Relaxed surfaces of GeSeS (P21/c)

Miller indices refer to the conventional cell with roughly a = 7.0 Å, b = 8.6 Å, c = 6.2 Å, beta = 103.3°. A slab's termination, or an adsorbate's site, needn't be the most stable one. Unless it was free, the lattice is the bulk crystal's, which may come from another functional.

A (100) slab (8 Ge, 8 S and 8 Se atoms), relaxed in r2SCAN+rVV10:
24
Lattice="5.9891 0 0 0 8.4331 0 0 0 23.115" pbc="T T F"
S 2.246 1.182 6.916
S 5.24 3.034 6.916
Se 2.183 5.124 6.945
Se 5.178 7.525 6.945
Ge 4.324 1.17 7.706
Ge 1.33 3.046 7.706
Ge 2.567 5.389 9.264
Ge 5.562 7.261 9.264
Se 4.71 0.907 10.031
Se 1.716 3.31 10.031
S 4.653 5.386 10.041
S 1.659 7.264 10.041
S 1.141 1.17 13.074
S 4.135 3.047 13.074
Se 1.084 5.124 13.084
Se 4.078 7.526 13.084
Ge 3.227 1.173 13.851
Ge 0.232 3.044 13.851
Ge 1.47 5.387 15.409
Ge 4.464 7.263 15.409
Se 3.611 0.908 16.17
Se 0.616 3.309 16.17
S 3.548 5.399 16.199
S 0.554 7.251 16.199
